Relaxed point defects in Zr3Zn2O (P4132)

Each is one defect in a periodic cell, named by the atoms that it adds and removes. Nearby atoms may have rearranged, and its site needn't be the most stable one. Unless it was free, the lattice is the bulk crystal's, which may come from another functional.

One interstitial Zn atom (O16Zn33Zr48, net moment 9.2 μB), relaxed in r2SCAN with the lattice free:
97
Lattice="7.3122 7.3196 7.3008 -7.2934 7.3306 -7.3306 -7.3122 7.3008 7.3196" pbc="T T T"
Zn -5.944 6.064 -4.932
Zr -6.383 8.872 -3.984
Zn -4.152 6.804 -3.148
O -8.192 8.269 -2.732
Zr -5.109 11.356 -2.745
Zn -9.644 12.297 -2.354
Zr -7.602 10.103 -1.532
Zn -5.06 8.519 -1.37
Zn -2.722 11.792 -1.06
Zr -2.105 7.543 -0.966
O -6.388 11.899 -0.917
Zn -3.102 3.124 -0.522
Zn -10.425 10.48 -0.536
Zr -4.547 5.761 -0.328
Zn -3.313 9.826 -0.302
Zr -11.864 13.148 -0.303
Zr -4.777 13.275 -0.199
Zr -0.894 5.168 0.308
Zr -8.205 12.531 0.315
Zr -0.668 12.654 0.423
Zn -6.775 7.847 0.497
Zn 0.524 7.857 0.511
O -2.718 6.371 0.907
Zr -5.774 10.662 0.929
O -10.034 13.748 0.914
O -2.722 13.807 0.955
Zn -1.282 2.367 1.314
Zn -8.603 9.723 1.279
Zn -1.261 9.667 1.319
Zr -11.251 15.585 1.517
Zr -3.907 15.652 1.49
Zr -4.017 8.085 1.601
Zr -3.295 11.874 2.045
Zr -3.337 4.572 2.149
Zr -10.636 11.905 2.14
Zn 1.325 6.033 2.335
Zn -6.019 13.346 2.394
O -4.547 10.045 2.738
O 2.734 2.771 2.761
Zr -1.505 6.996 2.755
Zr -1.537 14.342 2.8
Zr -8.818 14.351 2.752
Zn -0.506 4.201 3.14
Zn -7.832 11.505 3.13
Zn -0.517 11.513 3.123
Zr 0.924 8.848 3.326
Zr -6.373 16.169 3.339
Zr -6.388 8.865 3.362
Zr -2.721 9.474 3.946
Zr -2.722 16.802 3.949
Zr -10.034 16.822 3.988
Zn 3.11 6.841 4.145
Zn -4.173 6.782 4.22
Zn -4.181 14.136 4.165
O -8.228 8.241 4.542
Zr 2.155 11.294 4.548
O -0.91 8.24 4.563
Zr -5.155 11.296 4.552
O -8.197 15.583 4.569
Zr -5.155 18.622 4.57
Zn -9.648 12.251 4.948
Zn -2.361 12.3 4.922
Zr 0.326 13.718 5.14
Zr 0.297 6.402 5.156
Zr -6.982 13.716 5.167
Zr -7.62 10.056 5.793
Zr -0.306 10.07 5.772
Zr -7.648 17.409 5.823
Zn -4.944 8.633 6.002
Zn 2.366 8.645 5.991
Zn -4.957 15.962 5.999
Zr -2.14 7.643 6.402
Zr 5.144 7.567 6.352
O -6.388 11.884 6.381
O 0.924 11.889 6.367
Zr -2.126 14.971 6.369
O -6.368 19.236 6.366
Zn -3.128 10.451 6.748
Zr -4.569 13.13 6.965
Zr -0.916 12.494 7.559
Zn -6.756 7.897 7.843
Zn 0.481 7.891 7.862
Zr -5.793 10.67 8.213
Zr 1.523 10.662 8.196
O -2.745 13.73 8.169
Zr -5.76 17.978 8.2
Zn -1.312 9.675 8.602
Zr -3.958 15.578 8.794
Zr -3.358 11.857 9.34
Zn 1.312 13.32 9.645
Zr -1.446 14.424 9.883
O -4.554 17.386 10.037
O 2.729 10.091 10.067
Zn -0.403 11.453 10.316
Zr -2.742 16.769 11.272
Zn -2.15 12.521 11.623
Zr 0.31 13.752 12.46
